Relaxed surfaces of Cs3Ca2F7 (I4/mmm)

Miller indices refer to the conventional cell with roughly a = 4.5 Å, c = 23.7 Å. A slab's termination, or an adsorbate's site, needn't be the most stable one. Unless it was free, the lattice is the bulk crystal's, which may come from another functional.

A (001) slab (2 Ca, 3 Cs and 7 F atoms), relaxed in r2SCAN+rVV10:
12
Lattice="4.4743 0 0 0 4.4743 0 0 0 25.3606" pbc="T T F"
F 0 0 8.205
Cs 2.237 2.237 8.239
Ca 0 0 10.415
F 2.237 0 10.422
F 0 2.237 10.422
F 0 0 12.68
Cs 2.237 2.237 12.68
Ca 0 0 14.945
F 2.237 0 14.938
F 0 2.237 14.938
Cs 2.237 2.237 17.122
F 0 0 17.156
